Relaxed point defects in Ca6N3HI2 (P-3m1)

Each is one defect in a periodic cell, named by the atoms that it adds and removes. Nearby atoms may have rearranged, and its site needn't be the most stable one. Unless it was free, the lattice is the bulk crystal's, which may come from another functional.

One N vacancy (Ca42H7I14N20, charge +3), relaxed in r2SCAN:
83
Lattice="-7.4736 -6.4723 0 1.8684 -9.7084 0 -3.7368 0 20.3022" pbc="T T T"
N -3.744 -12.944 0.008
N -5.607 -9.71 0.003
N -1.868 -9.71 0.002
N -7.468 -6.468 0.008
N -3.737 -6.473 0.003
N 0.002 -6.48 0.008
Ca -5.604 -14.024 1.178
Ca -3.741 -10.782 1.173
Ca 0.011 -10.782 1.157
Ca -5.598 -7.55 1.174
Ca -1.869 -7.56 1.173
Ca -3.746 -4.31 1.159
Ca 0.001 -4.327 1.159
I -1.812 -11.83 3.633
I -7.47 -8.692 3.637
I -1.929 -5.368 3.638
I -3.737 -8.632 3.701
I -5.605 -11.898 3.788
I 0.033 -8.612 3.783
I -5.639 -5.376 3.79
Ca -3.471 -12.791 5.967
Ca -7.475 -6.779 5.968
Ca -0.262 -6.323 5.963
Ca -5.587 -9.752 6.068
Ca -1.842 -9.672 6.069
Ca -3.783 -6.468 6.07
Ca -1.869 -3.238 6.127
N -7.453 -10.818 7.329
N -3.767 -10.828 7.336
N -1.818 -7.557 7.333
N -5.627 -7.508 7.337
N -3.773 -4.32 7.333
N -1.855 -1.045 7.332
Ca -3.734 -8.63 8.536
Ca -7.49 -8.57 8.599
Ca -1.801 -5.415 8.599
Ca -3.777 -2.207 8.598
Ca -5.608 -11.556 8.713
Ca -0.267 -8.791 8.714
Ca -5.33 -5.55 8.717
H -3.896 -13.05 9.913
H -7.306 -13.038 9.909
H -7.477 -6.293 9.917
H -1.942 -9.75 10.068
H -5.597 -9.634 10.065
H -3.665 -6.523 10.065
H -1.867 -3.237 10.077
Ca -5.61 -14.023 11.771
Ca -7.488 -10.763 11.85
Ca -3.734 -10.764 11.852
Ca -9.363 -7.572 11.851
Ca -5.594 -7.571 11.852
Ca -1.9 -7.555 11.851
Ca -3.718 -4.318 11.85
N -7.486 -15.104 12.948
N -5.603 -5.401 12.95
N -5.607 -11.859 12.951
N -7.477 -8.626 12.977
N -3.74 -8.63 13.001
N -1.868 -5.394 12.976
N -3.744 -2.163 12.978
Ca -7.466 -12.949 14.216
Ca -5.608 -9.712 14.25
Ca -1.865 -9.709 14.249
Ca -7.478 -6.461 14.215
Ca -3.742 -6.469 14.248
Ca -5.616 -3.244 14.217
Ca -9.344 -9.708 14.256
I -7.477 -10.793 16.636
I -3.743 -10.79 16.635
I -9.336 -7.551 16.637
I -5.608 -7.551 16.632
I -1.867 -7.551 16.635
I -7.476 -4.317 16.625
I -3.739 -4.315 16.636
Ca -9.344 -11.869 19.074
Ca -5.609 -11.867 19.073
Ca -7.475 -8.631 19.073
Ca -3.737 -8.629 19.073
Ca -9.346 -5.393 19.074
Ca -5.609 -5.397 19.073
Ca -3.737 -2.158 19.073
N -5.606 -3.238 20.3

One N vacancy (Ca42H7I14N20, charge +1), relaxed in r2SCAN:
83
Lattice="-7.4736 -6.4723 0 1.8684 -9.7084 0 -3.7368 0 20.3022" pbc="T T T"
N -3.739 -12.946 -0.001
N -3.738 -6.473 -0.002
N 0 -6.476 -0.001
N 0.001 0 -0.001
Ca -5.604 -14.025 1.194
Ca -3.74 -10.787 1.189
Ca 0.003 -10.784 1.184
Ca -1.865 -7.558 1.19
Ca -5.602 -7.549 1.19
Ca -3.741 -4.317 1.186
Ca 0.004 -4.321 1.185
I -5.602 -11.882 3.692
I -1.85 -11.861 3.652
I -7.472 -8.654 3.652
I -3.737 -8.631 3.671
I 0.011 -8.619 3.693
I -5.617 -5.39 3.695
I -1.889 -5.388 3.657
Ca -3.604 -12.872 6.054
Ca -5.601 -9.724 6.078
Ca -1.86 -9.7 6.08
Ca -7.474 -6.627 6.055
Ca -3.749 -6.474 6.08
Ca -0.131 -6.4 6.056
Ca -1.866 -3.238 6.118
N -7.467 -10.794 7.319
N -3.746 -10.797 7.313
N -1.86 -7.557 7.318
N -5.61 -7.543 7.317
N -3.746 -4.317 7.323
N -1.866 -1.069 7.322
Ca -3.738 -8.631 8.526
Ca -5.605 -11.694 8.594
Ca -0.15 -8.718 8.597
Ca -7.478 -8.611 8.564
Ca -5.457 -5.48 8.598
Ca -1.85 -5.396 8.567
Ca -3.751 -2.176 8.564
H -7.523 -12.912 10.115
H -5.601 -9.716 10.097
H -1.868 -9.71 10.097
H -7.471 -6.533 10.121
H -3.747 -6.48 10.095
H -5.556 -3.205 10.124
H -1.871 -3.239 10.113
Ca -5.61 -14.023 11.77
Ca -7.489 -10.791 11.806
Ca -3.732 -10.79 11.803
Ca -9.337 -7.559 11.805
Ca -5.616 -7.557 11.803
Ca -1.877 -7.542 11.802
Ca -3.74 -4.301 11.806
N -7.476 -15.102 12.968
N -5.606 -11.868 12.97
N -7.475 -8.634 12.989
N -3.738 -8.631 12.981
N -5.609 -5.394 12.97
N -1.873 -5.393 12.988
N -3.735 -2.157 12.99
Ca -7.47 -12.948 14.201
Ca -9.343 -9.708 14.219
Ca -5.605 -9.711 14.206
Ca -1.867 -9.708 14.206
Ca -7.475 -6.466 14.201
Ca -3.741 -6.47 14.204
Ca -5.612 -3.239 14.204
I -7.476 -10.789 16.641
I -3.741 -10.786 16.638
I -9.338 -7.552 16.64
I -5.605 -7.552 16.635
I -1.872 -7.547 16.636
I -7.475 -4.317 16.634
I -3.734 -4.321 16.642
Ca -9.343 -11.87 19.082
Ca -5.608 -11.867 19.083
Ca -7.475 -8.63 19.082
Ca -3.736 -8.63 19.08
Ca -9.346 -5.394 19.082
Ca -5.608 -5.396 19.084
Ca -3.738 -2.16 19.082
N -9.342 -9.71 20.298
N -5.605 -9.71 20.298
N -5.606 -3.238 20.3

One N vacancy (Ca42H7I14N20, charge -1), loosely relaxed in r2SCAN:
83
Lattice="-7.4736 -6.4723 0 1.8684 -9.7084 0 -3.7368 0 20.3022" pbc="T T T"
Ca -5.607 -14.021 1.192
Ca -3.743 -10.787 1.19
Ca 0.001 -10.785 1.186
Ca -1.865 -7.557 1.191
Ca -5.602 -7.549 1.187
Ca -3.743 -4.315 1.186
Ca 0.002 -4.322 1.188
I -5.622 -11.857 3.609
I -1.885 -11.847 3.628
I -7.492 -8.628 3.616
I -3.778 -8.612 3.638
I -0.024 -8.628 3.624
I -5.637 -5.385 3.607
I -1.931 -5.377 3.626
Ca -7.533 -6.6 6.028
Ca -0.184 -6.388 6.032
Ca -3.667 -12.863 6.05
Ca -5.657 -9.738 6.092
Ca -1.944 -9.672 6.086
Ca -3.853 -6.445 6.113
Ca -1.924 -3.21 6.128
N -5.69 -7.557 7.247
N -1.938 -1.042 7.246
N -7.529 -10.793 7.273
N -3.804 -10.791 7.29
N -1.951 -7.523 7.267
N -3.815 -4.277 7.288
Ca -3.833 -8.614 8.531
Ca -1.949 -5.348 8.542
Ca -5.714 -11.772 8.593
Ca -0.225 -8.655 8.561
Ca -7.53 -8.568 8.568
Ca -3.799 -2.152 8.568
Ca -5.646 -5.484 8.659
H -5.556 -9.831 10.127
H -2.062 -9.68 10.068
H -6.877 -7.008 10.134
H -3.757 -6.47 10.108
H -1.906 -3.107 10.125
H -8.054 -12.452 10.225
H -5.298 -3.189 10.208
Ca -5.558 -14.079 11.776
Ca -7.46 -10.821 11.801
Ca -3.672 -10.819 11.777
Ca -5.527 -7.59 11.819
Ca -9.235 -7.546 11.795
Ca -1.757 -7.534 11.76
Ca -3.662 -4.309 11.792
N -5.559 -11.885 13.006
N -3.666 -8.659 13.011
N -5.53 -5.41 13.025
N -3.671 -2.164 13.023
N -7.407 -15.12 13.079
N -7.418 -8.649 13.054
N -1.821 -5.398 13.078
Ca -7.415 -12.962 14.214
Ca -9.29 -9.715 14.216
Ca -5.547 -9.738 14.189
Ca -1.815 -9.722 14.187
Ca -7.404 -6.488 14.215
Ca -3.665 -6.492 14.194
Ca -5.55 -3.253 14.18
I -7.443 -10.792 16.667
I -3.703 -10.802 16.656
I -9.308 -7.553 16.675
I -5.585 -7.561 16.664
I -1.834 -7.574 16.671
I -7.44 -4.337 16.672
I -3.712 -4.327 16.664
Ca -9.337 -11.871 19.075
Ca -5.601 -11.869 19.079
Ca -7.47 -8.635 19.08
Ca -3.731 -8.636 19.076
Ca -9.338 -5.399 19.082
Ca -5.599 -5.399 19.08
Ca -3.732 -2.164 19.079
N -7.471 -12.946 20.29
N -9.341 -9.712 20.29
N -5.604 -9.713 20.291
N -7.468 -6.476 20.29
N -3.736 -6.477 20.289
N -5.604 -3.239 20.294
N -3.736 -0.004 20.291

One N vacancy (Ca42H7I14N20, charge +2, atomic moments summing to 0.2 μB), relaxed in r2SCAN:
83
Lattice="-7.4736 -6.4723 0 1.8684 -9.7084 0 -3.7368 0 20.3022" pbc="T T T"
N -3.741 -12.946 0.005
N -5.606 -9.712 0.003
N -1.868 -9.71 0.002
N -7.471 -6.471 0.006
N -3.738 -6.473 0.002
N 0.001 -6.477 0.006
N -1.869 -3.239 0
Ca -5.604 -14.024 1.186
Ca -3.74 -10.786 1.183
Ca 0.005 -10.785 1.173
Ca -5.601 -7.551 1.183
Ca -1.868 -7.558 1.183
Ca -3.743 -4.314 1.175
Ca 0.002 -4.323 1.175
I -5.609 -11.886 3.74
I -1.833 -11.84 3.65
I -7.474 -8.663 3.653
I -3.739 -8.628 3.685
I 0.02 -8.622 3.739
I -5.63 -5.39 3.742
I -1.906 -5.379 3.656
Ca -3.55 -12.839 6.013
Ca -7.473 -6.688 6.018
Ca -0.185 -6.369 6.014
Ca -5.595 -9.733 6.073
Ca -1.854 -9.69 6.073
Ca -3.76 -6.469 6.074
Ca -1.867 -3.24 6.117
N -7.46 -10.81 7.327
N -3.756 -10.814 7.325
N -1.836 -7.558 7.327
N -5.617 -7.524 7.326
N -3.763 -4.316 7.327
N -1.856 -1.058 7.327
Ca -3.735 -8.63 8.531
Ca -5.605 -11.642 8.642
Ca -0.196 -8.749 8.645
Ca -7.481 -8.599 8.578
Ca -5.408 -5.505 8.647
Ca -1.832 -5.402 8.581
Ca -3.757 -2.187 8.578
H -7.396 -12.985 10.01
H -3.807 -12.995 10.017
H -7.474 -6.39 10.016
H -5.597 -9.689 10.077
H -1.893 -9.722 10.077
H -3.718 -6.494 10.075
H -1.869 -3.237 10.09
Ca -5.61 -14.024 11.785
Ca -7.484 -10.778 11.825
Ca -3.737 -10.778 11.827
Ca -9.352 -7.562 11.825
Ca -5.604 -7.559 11.826
Ca -1.884 -7.553 11.827
Ca -3.731 -4.312 11.824
N -7.482 -15.105 12.965
N -5.606 -11.862 12.966
N -7.476 -8.629 12.976
N -3.739 -8.63 12.986
N -5.604 -5.398 12.964
N -1.869 -5.395 12.974
N -3.74 -2.162 12.978
Ca -7.469 -12.948 14.212
Ca -9.343 -9.709 14.233
Ca -5.608 -9.71 14.227
Ca -1.869 -9.71 14.227
Ca -7.476 -6.465 14.212
Ca -3.74 -6.469 14.226
Ca -5.614 -3.241 14.214
I -7.469 -10.792 16.637
I -3.738 -10.781 16.637
I -5.606 -7.553 16.634
I -1.868 -7.554 16.633
I -9.345 -7.541 16.634
I -7.481 -4.319 16.632
I -3.74 -4.318 16.637
Ca -9.344 -11.87 19.079
Ca -5.607 -11.867 19.08
Ca -7.476 -8.631 19.079
Ca -3.737 -8.63 19.08
Ca -9.347 -5.395 19.08
Ca -5.608 -5.397 19.08
Ca -3.737 -2.16 19.08

One I vacancy (Ca42H7I13N21, charge +1), relaxed in r2SCAN:
83
Lattice="-7.4736 -6.4723 0 1.8684 -9.7084 0 -3.7368 0 20.3022" pbc="T T T"
N -5.609 -9.71 0.004
N -1.87 -9.709 0.008
N 1.864 -9.705 0.008
N -0.004 -6.473 0.006
Ca -5.615 -14.018 1.242
Ca -3.749 -10.783 1.239
Ca 0.008 -10.783 1.242
Ca -5.604 -7.56 1.239
Ca -1.87 -7.561 1.241
Ca -3.738 -4.315 1.226
Ca 0.007 -4.309 1.24
I -5.603 -11.866 3.662
I -1.873 -11.869 3.656
I -7.477 -8.629 3.662
I -3.739 -8.632 3.664
I 0 -8.631 3.665
I -5.604 -5.389 3.656
I -1.877 -5.392 3.657
Ca -3.738 -12.946 6.111
Ca -5.607 -9.71 6.113
Ca -1.87 -9.71 6.113
Ca -7.475 -6.473 6.111
Ca -3.74 -6.472 6.111
Ca -0.004 -6.473 6.111
Ca -1.87 -3.237 6.112
N -5.608 -14.023 7.316
N -7.475 -10.786 7.32
N -3.739 -10.787 7.319
N -5.607 -7.551 7.319
N -1.871 -7.55 7.32
N -3.739 -4.315 7.319
N -1.87 -1.079 7.32
Ca -5.603 -11.871 8.517
Ca -7.472 -8.629 8.517
Ca -3.736 -8.63 8.515
Ca 0.003 -8.63 8.517
Ca -5.607 -5.394 8.516
Ca -1.866 -5.394 8.516
Ca -3.737 -2.16 8.516
H -7.473 -12.945 10.161
H -5.604 -9.709 10.165
H -1.871 -9.706 10.165
H -7.476 -6.469 10.162
H -3.742 -6.475 10.165
H -5.608 -3.237 10.161
H -1.872 -3.235 10.161
Ca -5.608 -14.024 11.743
Ca -7.473 -10.778 11.73
Ca -3.743 -10.777 11.732
Ca -9.356 -7.555 11.729
Ca -5.598 -7.554 11.733
Ca -1.881 -7.559 11.732
Ca -3.731 -4.32 11.73
N -7.472 -15.103 12.977
N -5.607 -11.869 12.978
N -7.474 -8.632 12.963
N -3.737 -8.63 12.967
N -5.61 -5.391 12.98
N -1.868 -5.394 12.965
N -3.736 -2.161 12.961
Ca -7.505 -12.929 14.116
Ca -7.475 -6.511 14.115
Ca -5.574 -3.217 14.116
Ca -9.34 -9.71 14.158
Ca -5.603 -9.71 14.16
Ca -1.867 -9.71 14.159
Ca -3.739 -6.471 14.16
I -7.441 -10.891 16.632
I -3.802 -10.863 16.637
I -1.781 -7.578 16.635
I -9.28 -7.485 16.633
I -5.638 -7.454 16.638
I -3.822 -4.294 16.637
Ca -9.345 -11.867 19.107
Ca -7.479 -8.63 19.109
Ca -3.741 -8.631 19.109
Ca -3.742 -2.158 19.11
Ca -5.608 -11.83 19.155
Ca -9.377 -5.413 19.153
Ca -5.577 -5.41 19.152
N -7.474 -12.947 20.296
N -7.477 -6.47 20.295
N -5.61 -3.238 20.298

One I vacancy (Ca42H7I13N21, charge -1), relaxed in r2SCAN:
83
Lattice="-7.4736 -6.4723 0 1.8684 -9.7084 0 -3.7368 0 20.3022" pbc="T T T"
N -3.749 -12.94 0.016
N -3.738 -6.486 0.004
N -1.86 -3.233 0.011
Ca -5.599 -14.033 1.167
Ca -3.727 -10.791 1.17
Ca -0.014 -10.79 1.165
Ca -5.611 -7.538 1.166
Ca -1.863 -7.54 1.163
Ca -3.737 -4.313 1.186
Ca -0.012 -4.327 1.168
I -5.605 -11.869 3.66
I -1.873 -11.866 3.67
I -7.478 -8.626 3.652
I -3.739 -8.631 3.657
I 0 -8.633 3.657
I -5.608 -5.393 3.665
I -1.874 -5.396 3.664
Ca -3.742 -12.948 6.12
Ca -5.609 -9.711 6.111
Ca -1.873 -9.71 6.114
Ca -7.479 -6.474 6.117
Ca -3.742 -6.476 6.114
Ca -0.004 -6.475 6.119
Ca -1.87 -3.237 6.115
N -5.609 -14.024 7.331
N -7.477 -10.788 7.319
N -3.741 -10.787 7.318
N -5.609 -7.55 7.318
N -1.872 -7.554 7.32
N -3.74 -4.317 7.318
N -1.872 -1.079 7.321
Ca -5.606 -11.865 8.549
Ca -7.469 -8.631 8.537
Ca -3.739 -8.634 8.539
Ca -0.004 -8.636 8.543
Ca -5.604 -5.396 8.547
Ca -1.87 -5.397 8.539
Ca -3.742 -2.16 8.538
H -7.508 -12.916 10.129
H -3.712 -12.919 10.129
H -5.607 -9.702 10.13
H -1.877 -9.717 10.129
H -7.466 -6.519 10.128
H -3.727 -6.484 10.127
H -1.877 -3.237 10.143
Ca -5.608 -14.021 11.802
Ca -7.479 -10.798 11.809
Ca -3.73 -10.801 11.801
Ca -9.327 -7.551 11.807
Ca -5.621 -7.547 11.799
Ca -1.862 -7.535 11.8
Ca -3.746 -4.295 11.807
N -5.597 -5.397 12.95
N -7.482 -15.106 12.951
N -5.605 -11.849 12.964
N -7.471 -8.629 13.006
N -3.731 -8.629 12.988
N -1.868 -5.391 13.01
N -3.734 -2.158 13.01
Ca -9.338 -9.705 14.227
Ca -5.604 -9.697 14.198
Ca -1.868 -9.714 14.2
Ca -3.728 -6.468 14.196
Ca -7.405 -12.983 14.257
Ca -7.468 -6.393 14.254
Ca -5.674 -3.277 14.255
I -7.448 -10.839 16.642
I -3.783 -10.833 16.627
I -1.831 -7.566 16.636
I -9.287 -7.512 16.644
I -5.636 -7.514 16.624
I -3.781 -4.3 16.632
Ca -5.61 -11.948 19.018
Ca -3.74 -8.633 19.046
Ca -9.274 -5.352 19.017
Ca -5.682 -5.351 19.012
Ca -9.356 -11.871 19.068
Ca -7.472 -8.642 19.071
Ca -3.739 -2.146 19.069
N -9.348 -9.711 20.278
N -5.607 -9.714 20.272
N -1.874 -9.707 20.272
N -3.739 -6.477 20.267

One H vacancy (Ca42H6I14N21, charge +1), relaxed in r2SCAN:
83
Lattice="-7.4736 -6.4723 0 1.8684 -9.7084 0 -3.7368 0 20.3022" pbc="T T T"
N -7.471 -6.472 -0.002
N -1.866 -3.236 -0.001
Ca -5.602 -14.026 1.206
Ca -3.732 -10.787 1.199
Ca 0.004 -10.787 1.204
Ca -5.603 -7.55 1.204
Ca -1.861 -7.553 1.204
Ca -3.735 -4.317 1.204
Ca 0.003 -4.312 1.204
I -5.603 -11.862 3.662
I -1.864 -11.864 3.664
I -7.469 -8.624 3.686
I -3.737 -8.63 3.664
I 0.008 -8.637 3.685
I -5.604 -5.404 3.684
I -1.865 -5.396 3.658
Ca -3.736 -12.933 6.088
Ca -5.587 -9.72 6.088
Ca -1.876 -9.716 6.086
Ca -3.728 -6.481 6.083
Ca 0.007 -6.469 6.083
Ca -1.872 -3.236 6.083
Ca -7.469 -6.474 6.169
N -7.466 -10.802 7.302
N -3.731 -10.786 7.306
N -1.879 -7.549 7.303
N -3.721 -4.308 7.3
N -5.598 -14.034 7.378
N -5.609 -7.551 7.383
N -1.859 -1.072 7.377
Ca -5.584 -11.88 8.527
Ca -7.468 -8.745 8.494
Ca -3.747 -8.639 8.532
Ca -0.092 -8.573 8.495
Ca -1.862 -5.395 8.506
Ca -5.498 -5.342 8.494
Ca -3.725 -2.142 8.528
H -7.48 -12.937 10.147
H -3.719 -6.464 10.148
H -1.866 -3.245 10.147
H -3.734 -12.938 10.153
H -5.591 -9.719 10.154
H -1.877 -9.717 10.151
Ca -5.605 -13.909 11.804
Ca -7.483 -10.775 11.767
Ca -3.736 -10.784 11.788
Ca -5.509 -7.607 11.801
Ca -1.852 -7.544 11.769
Ca -3.741 -4.33 11.771
Ca -1.966 -1.135 11.802
N -7.464 -15.106 12.917
N -7.472 -8.624 12.92
N -5.61 -5.4 12.92
N -5.604 -11.852 12.995
N -3.724 -8.633 12.996
N -1.864 -5.393 12.992
N -3.745 -2.165 12.995
Ca -7.471 -6.474 14.129
Ca -7.482 -12.936 14.211
Ca -9.339 -9.72 14.211
Ca -5.605 -9.715 14.217
Ca -1.871 -9.699 14.215
Ca -3.723 -6.462 14.21
Ca -5.593 -3.235 14.216
I -7.472 -10.784 16.634
I -3.737 -10.782 16.639
I -1.864 -7.552 16.634
I -9.334 -7.55 16.614
I -5.606 -7.549 16.614
I -7.475 -4.32 16.613
I -3.733 -4.32 16.635
Ca -9.342 -11.867 19.097
Ca -5.604 -11.87 19.094
Ca -7.474 -8.627 19.093
Ca -3.737 -8.63 19.094
Ca -9.339 -5.395 19.093
Ca -5.605 -5.394 19.095
Ca -3.734 -2.156 19.094
N -7.472 -12.946 20.3
N -9.34 -9.708 20.3
N -5.602 -9.709 20.299
N -7.472 -6.473 20.3
N -3.734 -6.473 20.299

One H vacancy (Ca42H6I14N21, charge -1), relaxed in r2SCAN:
83
Lattice="-7.4736 -6.4723 0 1.8684 -9.7084 0 -3.7368 0 20.3022" pbc="T T T"
N -3.735 -12.943 -0.002
N -7.472 -6.473 -0.002
N 0.002 -6.473 -0.002
N -1.867 -3.237 -0.001
Ca -5.601 -14.023 1.207
Ca -3.734 -10.785 1.206
Ca 0.002 -10.787 1.206
Ca -5.602 -7.551 1.206
Ca -1.865 -7.552 1.207
Ca -3.732 -4.314 1.206
Ca 0.005 -4.316 1.206
I -5.598 -11.868 3.633
I -1.864 -11.863 3.635
I -7.471 -8.631 3.627
I -3.73 -8.633 3.636
I 0.007 -8.629 3.629
I -5.594 -5.394 3.628
I -1.864 -5.393 3.638
Ca -3.725 -12.944 6.107
Ca -5.596 -9.722 6.105
Ca -1.867 -9.707 6.105
Ca -7.463 -6.478 6.078
Ca -3.728 -6.475 6.11
Ca 0.003 -6.474 6.109
Ca -1.863 -3.242 6.108
N -5.598 -14.021 7.249
N -1.869 -1.084 7.249
N -7.463 -10.795 7.287
N -3.729 -10.787 7.286
N -5.592 -7.561 7.251
N -1.87 -7.555 7.298
N -3.729 -4.312 7.288
Ca -5.593 -11.877 8.527
Ca 0.043 -8.653 8.505
Ca -7.46 -8.603 8.507
Ca -3.73 -8.637 8.531
Ca -5.622 -5.414 8.508
Ca -1.858 -5.394 8.532
Ca -3.721 -2.153 8.527
H -3.665 -12.848 10.145
H -5.557 -9.83 10.144
H -1.988 -9.716 10.149
H -3.61 -6.466 10.149
H -7.514 -12.826 10.156
H -1.933 -3.336 10.155
Ca -5.611 -14.051 11.79
Ca -7.476 -10.781 11.769
Ca -3.74 -10.788 11.764
Ca -9.317 -7.534 11.788
Ca -5.641 -7.529 11.793
Ca -1.868 -7.546 11.769
Ca -3.743 -4.319 11.771
N -7.48 -15.096 13.047
N -5.607 -11.858 13.01
N -7.474 -8.637 13.048
N -3.73 -8.628 13.001
N -5.599 -5.39 13.049
N -1.867 -5.394 13.013
N -3.738 -2.162 13.008
Ca -7.474 -12.935 14.192
Ca -9.347 -9.711 14.192
Ca -5.601 -9.709 14.191
Ca -1.871 -9.707 14.188
Ca -7.476 -6.47 14.221
Ca -3.73 -6.474 14.192
Ca -5.604 -3.229 14.191
I -7.474 -10.787 16.663
I -3.739 -10.785 16.662
I -9.342 -7.553 16.67
I -5.602 -7.551 16.666
I -1.871 -7.547 16.667
I -7.476 -4.311 16.672
I -3.735 -4.314 16.664
Ca -9.342 -11.867 19.091
Ca -5.606 -11.865 19.092
Ca -7.474 -8.63 19.091
Ca -3.735 -8.631 19.092
Ca -9.341 -5.393 19.093
Ca -5.604 -5.394 19.092
Ca -3.738 -2.159 19.092
N -9.341 -9.709 20.299
N -5.603 -9.708 20.299
N -7.471 -6.472 20.3

One Ca vacancy (Ca41H7I14N21, charge -2), loosely relaxed in r2SCAN:
83
Lattice="-7.4736 -6.4723 0 1.8684 -9.7084 0 -3.7368 0 20.3022" pbc="T T T"
N -3.735 -12.947 0.015
N -5.604 -9.708 0.022
N -1.868 -9.713 0.018
N -7.47 -6.468 0.017
N -3.737 -6.471 0.014
N -0.002 -6.467 0.019
N -1.871 -3.238 0.012
Ca -5.605 -14.021 1.209
Ca -3.734 -10.788 1.21
Ca 0.004 -10.789 1.206
Ca -1.866 -7.552 1.207
Ca -5.606 -7.549 1.21
Ca -3.734 -4.314 1.209
Ca 0.001 -4.312 1.211
I -5.609 -11.869 3.659
I -1.865 -11.852 3.659
I -7.468 -8.623 3.655
I -3.737 -8.632 3.658
I 0.006 -8.635 3.659
I -5.611 -5.398 3.661
I -1.859 -5.395 3.656
Ca -1.869 -3.236 6.142
Ca -3.739 -12.943 6.154
Ca -5.604 -9.719 6.152
Ca -1.858 -9.701 6.153
Ca -7.468 -6.473 6.154
Ca -3.744 -6.469 6.151
Ca -0.005 -6.473 6.152
N -5.609 -14.021 7.331
N -7.471 -10.793 7.3
N -3.74 -10.782 7.314
N -5.598 -7.551 7.313
N -1.871 -7.555 7.315
N -3.747 -4.314 7.302
N -1.862 -1.069 7.299
Ca -5.598 -11.897 8.608
Ca -7.475 -8.626 8.565
Ca -3.731 -8.631 8.555
Ca 0.031 -8.615 8.612
Ca -5.634 -5.379 8.604
Ca -1.858 -5.387 8.565
Ca -3.73 -2.164 8.563
H -7.688 -12.818 10.01
H -7.478 -6.721 10.009
H -5.386 -3.115 10.01
H -5.581 -9.769 10.089
H -1.826 -9.657 10.089
H -3.801 -6.459 10.089
H -1.869 -3.235 10.066
Ca -7.427 -10.771 11.779
Ca -3.8 -10.8 11.799
Ca -1.821 -7.591 11.795
Ca -9.375 -7.509 11.779
Ca -5.596 -7.483 11.797
Ca -3.753 -4.357 11.78
N -3.736 -8.622 12.943
N -7.513 -8.577 12.961
N -1.803 -5.382 12.959
N -3.758 -2.215 12.96
N -7.678 -15.222 13.1
N -5.608 -11.627 13.097
N -5.398 -5.506 13.102
Ca -7.357 -12.994 13.994
Ca -7.486 -6.35 14.001
Ca -5.702 -3.304 13.997
Ca -9.342 -9.709 14.146
Ca -1.938 -9.769 14.198
Ca -5.62 -9.616 14.197
Ca -3.647 -6.495 14.2
I -7.467 -4.311 16.621
I -7.484 -10.794 16.67
I -3.74 -10.784 16.703
I -9.345 -7.554 16.672
I -1.861 -7.586 16.704
I -5.601 -7.547 16.7
I -3.741 -4.288 16.677
Ca -9.347 -11.864 19.08
Ca -5.613 -11.868 19.079
Ca -7.474 -8.635 19.08
Ca -3.739 -8.628 19.082
Ca -9.338 -5.396 19.081
Ca -5.606 -5.392 19.08
Ca -3.732 -2.155 19.085

One Ca vacancy (Ca41H7I14N21, charge -1, atomic moments summing to 0.7 μB), loosely relaxed in r2SCAN:
83
Lattice="-7.4736 -6.4723 0 1.8684 -9.7084 0 -3.7368 0 20.3022" pbc="T T T"
N -5.602 -9.708 0.005
N -1.869 -9.71 0.003
N -7.471 -6.472 0.004
N -3.735 -6.47 0
N 0.003 -6.472 0.003
N -1.867 -3.236 0
Ca -5.601 -14.021 1.204
Ca -3.734 -10.79 1.206
Ca 0.001 -10.789 1.205
Ca -1.863 -7.551 1.204
Ca -5.603 -7.549 1.206
Ca -3.731 -4.314 1.206
Ca 0.004 -4.314 1.207
I -5.606 -11.868 3.659
I -1.866 -11.868 3.655
I -7.466 -8.619 3.652
I -3.738 -8.629 3.655
I 0.011 -8.623 3.658
I -5.611 -5.395 3.659
I -1.864 -5.397 3.656
Ca -3.739 -12.942 6.141
Ca -5.603 -9.719 6.139
Ca -1.859 -9.701 6.133
Ca -7.468 -6.472 6.142
Ca -3.747 -6.465 6.137
Ca -0.001 -6.471 6.141
Ca -1.867 -3.233 6.126
N -5.606 -14.023 7.34
N -7.47 -10.789 7.311
N -3.737 -10.781 7.319
N -1.873 -7.552 7.314
N -5.597 -7.548 7.327
N -3.743 -4.311 7.31
N -1.865 -1.071 7.301
Ca -7.475 -8.621 8.548
Ca -3.728 -8.632 8.54
Ca -1.858 -5.39 8.543
Ca -3.733 -2.162 8.547
Ca -5.599 -11.889 8.582
Ca 0.016 -8.622 8.581
Ca -5.623 -5.374 8.583
H -7.736 -12.833 10.071
H -5.58 -9.767 10.125
H -1.799 -9.649 10.13
H -7.515 -6.746 10.071
H -3.772 -6.463 10.141
H -1.861 -3.207 10.122
H -5.363 -3.1 10.057
Ca -9.353 -7.608 11.737
Ca -1.899 -7.513 11.739
Ca -7.443 -10.785 11.765
Ca -3.795 -10.803 11.766
Ca -5.599 -7.501 11.78
Ca -3.773 -4.345 11.783
N -7.505 -8.573 12.973
N -3.693 -8.637 12.963
N -1.816 -5.394 12.971
N -3.754 -2.184 12.966
N -7.635 -15.176 13.089
N -5.63 -11.646 13.099
N -5.431 -5.523 13.11
Ca -5.736 -3.318 14.013
Ca -7.392 -12.895 14.103
Ca -7.417 -6.416 14.102
Ca -1.942 -9.79 14.182
Ca -9.346 -9.717 14.164
Ca -5.618 -9.625 14.207
Ca -3.661 -6.492 14.222
I -9.327 -7.549 16.626
I -7.469 -4.322 16.623
I -7.485 -10.79 16.657
I -3.743 -10.793 16.663
I -1.852 -7.559 16.657
I -5.602 -7.53 16.683
I -3.732 -4.319 16.66
Ca -9.345 -11.864 19.082
Ca -5.608 -11.866 19.083
Ca -7.475 -8.63 19.084
Ca -3.735 -8.634 19.083
Ca -9.34 -5.398 19.083
Ca -5.6 -5.391 19.085
Ca -3.732 -2.157 19.081
N -7.47 -12.948 20.3
